Relaxed structures: AgIn2 with Pt on 4 of 8 Ag sites

The cell and atoms relaxed within their starting symmetry. The learned potential PET-MAD chose the sites of any additives.

The crystal (Ag2In8Pt2), relaxed in r2SCAN:
{"group": "P4/nbm", "origin": 2, "cell": {"a": 6.738, "c": 5.645}, "sites": [["Ag", "2a", 0.25, 0.25, 0], ["In", "8m", 0.0925, 0.5925, 0.7362], ["Pt", "2b", 0.25, 0.25, 0.5]]}
